Relaxed surfaces of Zr5Sb3C (P63/mcm)

Miller indices refer to the conventional cell with roughly a = 8.3 Å, c = 5.7 Å. A slab's termination, or an adsorbate's site, needn't be the most stable one. Unless it was free, the lattice is the bulk crystal's, which may come from another functional.

A (10-10) slab (4 C, 12 Sb and 20 Zr atoms), relaxed in PBEsol:
36
Lattice="5.8009 0 0 0 8.3258 0 0 0 28.0397" pbc="T T F"
Sb 1.45 2.48 7.395
Sb 4.351 5.845 7.395
Zr 0 0 8.045
Zr 2.9 0 8.045
Zr 4.351 3.277 8.853
Zr 1.45 5.049 8.853
Sb 4.351 0.798 10.398
Zr 1.45 2.315 10.406
C 0 4.163 10.415
C 2.9 4.163 10.415
Zr 4.351 6.011 10.406
Sb 1.45 7.528 10.398
Zr 4.351 3.239 12.02
Zr 1.45 5.087 12.02
Zr 0 0 12.811
Zr 2.9 0 12.811
Sb 1.45 2.481 13.326
Sb 4.351 5.845 13.326
Sb 4.351 1.682 14.714
Sb 1.45 6.644 14.714
Zr 0 4.163 15.229
Zr 2.9 4.163 15.229
Zr 1.45 0.924 16.02
Zr 4.351 7.402 16.02
C 0 0 17.624
C 2.9 0 17.624
Zr 4.351 1.848 17.634
Sb 1.45 3.365 17.642
Sb 4.351 4.961 17.642
Zr 1.45 6.478 17.634
Zr 1.45 0.886 19.187
Zr 4.351 7.44 19.187
Zr 0 4.163 19.994
Zr 2.9 4.163 19.994
Sb 4.351 1.682 20.645
Sb 1.45 6.643 20.645

A (11-20) slab (6 C, 18 Sb and 30 Zr atoms), relaxed in PBEsol:
54
Lattice="5.8009 0 0 0 14.4207 0 0 0 27.0027" pbc="T T F"
Sb 4.351 2.856 7.569
Sb 4.351 11.565 7.569
Zr 4.351 0 7.782
Zr 1.45 1.571 8.526
Sb 4.351 7.21 8.473
Zr 1.45 12.849 8.526
Zr 2.917 4.764 9.305
Zr 5.784 4.764 9.305
Zr 2.917 9.657 9.305
Zr 5.784 9.657 9.305
C 0.009 0 9.401
C 2.892 0 9.401
Sb 1.45 7.21 10.01
Zr 4.351 1.64 10.326
Zr 4.351 12.781 10.326
Sb 1.45 2.94 11.02
Sb 1.45 11.481 11.02
Zr 1.45 0 11.26
Zr 4.351 7.21 11.638
Sb 4.351 4.326 11.809
Sb 4.351 10.095 11.809
Zr 1.45 5.638 12.568
Zr 1.45 8.783 12.568
Sb 4.351 0 12.69
Zr 0 2.408 13.501
Zr 2.9 2.408 13.501
C 0 7.21 13.501
C 2.9 7.21 13.501
Zr 0 12.013 13.501
Zr 2.9 12.013 13.501
Sb 1.45 0 14.312
Zr 4.351 5.638 14.435
Zr 4.351 8.783 14.435
Sb 1.45 4.326 15.194
Sb 1.45 10.095 15.194
Zr 1.45 7.21 15.365
Zr 4.351 0 15.743
Sb 4.351 2.94 15.982
Sb 4.351 11.481 15.982
Zr 1.45 1.64 16.676
Zr 1.45 12.781 16.676
Sb 4.351 7.21 16.993
C 2.909 0 17.601
C 5.792 0 17.601
Zr 0.017 4.764 17.698
Zr 2.883 4.764 17.698
Zr 0.017 9.657 17.698
Zr 2.883 9.657 17.698
Zr 4.351 1.571 18.477
Sb 1.45 7.21 18.529
Zr 4.351 12.849 18.477
Zr 1.45 0 19.221
Sb 1.45 2.856 19.433
Sb 1.45 11.565 19.433

A (21-30) slab (8 C, 24 Sb and 40 Zr atoms), relaxed in PBEsol:
72
Lattice="5.8009 0 0 0 22.028 0 0 0 27.5823" pbc="T T F"
Sb 4.351 18.375 7.459
Zr 4.351 15.572 8.144
Sb 4.351 12.701 8.423
Zr 1.45 17.241 8.637
Zr 0.005 20.494 8.925
Zr 2.895 20.494 8.925
Sb 1.45 1.001 9.136
Zr 1.45 14.145 9.133
C 0.008 15.832 9.742
C 2.892 15.832 9.742
Sb 4.351 4.057 10.21
Sb 4.351 8.481 10.154
Zr 2.916 11.074 10.447
Zr 5.785 11.074 10.447
Zr 4.351 17.606 10.387
Zr 4.351 1.232 10.793
Zr 4.351 14.373 10.92
Sb 1.45 18.982 10.899
Zr 1.45 2.916 11.339
Sb 4.351 20.464 11.429
Zr 2.918 6.242 11.507
Zr 5.783 6.242 11.507
Sb 1.45 8.779 11.576
Zr 1.45 16.124 11.578
Sb 1.45 13.186 11.806
Zr 1.45 21.871 11.938
C 0.001 1.569 12.554
C 2.9 1.569 12.554
Sb 4.351 11.954 12.823
Sb 4.351 16.389 12.986
Zr 4.351 3.308 13.139
Zr 4.351 9.074 13.211
Zr 2.902 18.896 13.427
Zr 5.8 18.896 13.427
Sb 1.45 4.756 13.555
Zr 4.351 0.197 13.792
Zr 1.45 10.817 13.79
Sb 4.351 6.259 14.028
Zr 0.001 14.146 14.156
Zr 2.899 14.146 14.156
Zr 1.45 1.94 14.372
Zr 1.45 7.706 14.443
Sb 1.45 16.653 14.596
Sb 1.45 21.088 14.759
C 2.901 9.445 15.028
C 5.8 9.445 15.028
Zr 4.351 11.171 15.644
Sb 4.351 19.856 15.777
Sb 4.351 2.235 16.006
Zr 4.351 16.918 16.004
Zr 0.018 4.772 16.076
Zr 2.883 4.772 16.076
Zr 4.351 8.098 16.243
Sb 1.45 12.579 16.154
Sb 4.351 14.06 16.683
Zr 1.45 18.669 16.662
Zr 1.45 9.782 16.789
Zr 0.016 21.968 17.135
Zr 2.885 21.968 17.135
Zr 1.45 15.436 17.195
Sb 1.45 2.533 17.428
Sb 1.45 6.958 17.372
C 2.908 17.21 17.84
C 5.793 17.21 17.84
Sb 4.351 10.013 18.447
Zr 4.351 18.898 18.45
Zr 2.906 12.548 18.658
Zr 5.796 12.548 18.658
Zr 4.351 15.801 18.946
Sb 1.45 20.341 19.159
Zr 1.45 17.47 19.439
Sb 1.45 14.667 20.124

A (0001) slab (8 C, 24 Sb and 40 Zr atoms), relaxed in PBEsol:
72
Lattice="8.3258 0 0 0 14.4207 0 0 0 26.6018" pbc="T T F"
Zr 4.165 2.392 7.557
Zr 8.314 9.621 7.561
C 4.138 7.213 8.187
Sb 1.623 2.906 8.597
Sb 5.937 4.25 8.599
Sb 0.688 7.146 8.607
Sb 5.811 10.243 8.583
Sb 1.717 11.573 8.566
Sb 5.011 14.359 8.572
Zr 3.254 5.582 9.175
Zr 5.993 7.251 9.185
Zr 3.178 8.801 9.168
Zr 1.974 0.022 9.312
Zr 7.344 1.664 9.321
Zr 7.387 12.728 9.321
Zr 8.305 4.788 10.249
Zr 4.172 12.039 10.246
C 0.017 -0.001 10.39
Zr 4.169 2.373 10.356
Zr 8.31 9.646 10.358
C 4.147 7.214 10.612
Sb 6.643 2.952 11.835
Sb 2.446 4.291 11.779
Sb 7.54 7.187 11.785
Sb 2.492 10.158 11.777
Sb 6.603 11.493 11.835
Sb 3.405 14.396 11.837
Zr 6.447 0.008 11.91
Zr 0.96 1.635 11.909
Zr 0.946 12.781 11.912
Zr 5.076 5.597 11.967
Zr 2.293 7.221 11.971
Zr 5.089 8.814 11.968
C 0.007 0.003 13.199
Zr 4.153 2.406 13.29
Zr 0.01 4.804 13.312
Zr 0.011 9.614 13.28
Zr 4.152 12.017 13.322
C 4.156 7.208 13.403
Zr 7.413 1.614 14.635
Zr 7.399 12.817 14.633
Zr 1.87 14.41 14.631
Zr 3.203 5.575 14.693
Zr 6.042 7.202 14.691
Zr 3.216 8.851 14.689
Sb 4.949 0.024 14.817
Sb 1.717 2.919 14.823
Sb 5.845 4.258 14.766
Sb 0.758 7.235 14.764
Sb 5.885 10.138 14.767
Sb 1.671 11.473 14.825
C 0.016 14.417 15.99
Zr 8.32 4.837 16.245
C 4.146 7.212 16.212
Zr 4.178 11.986 16.243
Zr 4.183 2.423 16.353
Zr 8.317 9.592 16.356
Zr 5.144 5.546 17.28
Zr 2.189 7.188 17.289
Zr 5.102 8.903 17.281
Zr 0.909 1.628 17.427
Zr 0.985 12.83 17.433
Zr 6.496 14.38 17.417
Sb 3.475 0.065 17.995
Sb 6.552 2.96 18.003
Sb 2.54 4.305 18.004
Sb 7.478 7.272 18.03
Sb 2.446 10.058 18.035
Sb 6.678 11.388 18.018
C 0.025 14.419 18.414
Zr 8.324 4.818 19.045
Zr 4.175 12.01 19.041
